Relaxed crystal structures

CaGd2Te4 (C2/m), relaxed in r2SCAN:
{"group": "I2/m", "cell": {"a": 7.699, "b": 4.443, "c": 15.522, "beta": 108.5}, "sites": [["Ca", "2a", 0, 0, 0], ["Gd", "4i", 0.5044, 0, 0.2474], ["Te", "4i", 0.7625, 0, 0.1319], ["Te", "4i", 0.2512, 0, 0.3724]]}
